Relaxed surfaces of Sr2CrOsO6 (R-3)

Miller indices refer to the conventional cell with roughly a = 5.6 Å, c = 13.6 Å. A slab's termination, or an adsorbate's site, needn't be the most stable one. Unless it was free, the lattice is the bulk crystal's, which may come from another functional.

A (01-12) slab (3 Cr, 18 O, 3 Os and 6 Sr atoms), relaxed in r2SCAN+U with the first 10 atoms held:
30
Lattice="5.5081 0 0 0 5.5352 0 0 0 25.2987" pbc="T T F"
O 1.341 4.054 11.605
O 4.088 4.241 11.604
Cr 0.054 0 11.737
Os 2.808 2.768 11.737
O 1.529 1.294 11.87
O 4.276 1.482 11.869
Sr 2.823 0 13.688
Sr 0.067 2.768 13.69
O 2.821 2.955 13.684
O 0.068 5.348 13.694
O 1.404 1.392 7.76
O 4.172 1.378 7.758
Os 0.038 0.034 7.908
Cr 2.791 2.759 7.917
O 1.413 4.172 7.954
O 4.183 4.167 7.95
Sr 2.787 0.002 9.663
Sr 0.033 2.789 9.66
O 0.055 0.209 9.772
O 2.807 2.588 9.783
O 4.149 1.315 15.574
O 1.386 1.434 15.573
Cr 2.828 2.77 15.719
Os 0.074 5.523 15.675
O 4.269 4.092 15.783
O 1.506 4.212 15.781
Sr 2.844 0.06 17.441
Sr 0.1 2.728 17.442
O 0.072 0.116 17.638
O 2.817 2.63 17.656

A (01-12) slab (6 Cr, 36 O, 6 Os and 12 Sr atoms), relaxed in r2SCAN+U with the first 28 atoms held:
60
Lattice="5.5352 0 0 0 11.0162 0 0 0 27.1234" pbc="T T F"
Sr 0 2.714 11.61
O 2.58 2.713 11.615
O 0.188 5.468 11.604
Sr 2.768 5.466 11.609
Sr 0 8.223 11.61
O 2.58 8.221 11.615
O 0.188 10.976 11.604
Sr 2.768 10.974 11.609
O 4.241 1.42 13.429
O 4.054 4.167 13.43
O 4.241 6.928 13.429
O 4.054 9.676 13.43
Os 2.768 2.7 13.562
Cr 0 5.454 13.562
Os 2.768 8.208 13.562
Cr 0 10.962 13.562
O 1.482 1.232 13.694
O 1.294 3.979 13.694
O 1.482 6.74 13.694
O 1.294 9.487 13.694
Sr 0 2.685 15.513
O 2.955 2.687 15.509
Sr 2.768 5.441 15.515
O 5.348 5.44 15.519
Sr 0 8.193 15.513
O 2.955 8.195 15.509
Sr 2.768 10.949 15.515
O 5.348 10.948 15.519
O 5.417 0.136 7.7
O 2.922 2.485 7.689
Sr 2.807 0.114 7.906
Sr 5.464 2.628 7.908
O 1.333 4.146 9.444
Cr 2.76 2.774 9.548
O 1.486 9.637 9.49
O 1.344 1.363 9.603
O 1.352 6.893 9.606
Os 0.012 10.933 9.596
O 4.23 4.094 9.673
Os 0.021 5.532 9.743
O 4.132 9.575 9.689
O 4.14 1.303 9.82
O 4.131 6.837 9.831
Cr 2.758 8.192 9.771
O 1.395 4.096 17.304
O 1.404 9.578 17.293
O 1.403 6.84 17.435
Cr 2.778 8.223 17.353
Os 5.514 10.883 17.38
O 1.305 1.306 17.451
O 4.191 4.036 17.52
Os 5.523 5.483 17.527
O 4.183 9.523 17.518
Cr 2.775 2.626 17.576
O 4.05 6.778 17.634
O 4.202 1.253 17.679
Sr 0.071 2.772 19.216
Sr 2.728 5.285 19.217
O 2.614 2.914 19.435
O 0.118 5.263 19.424
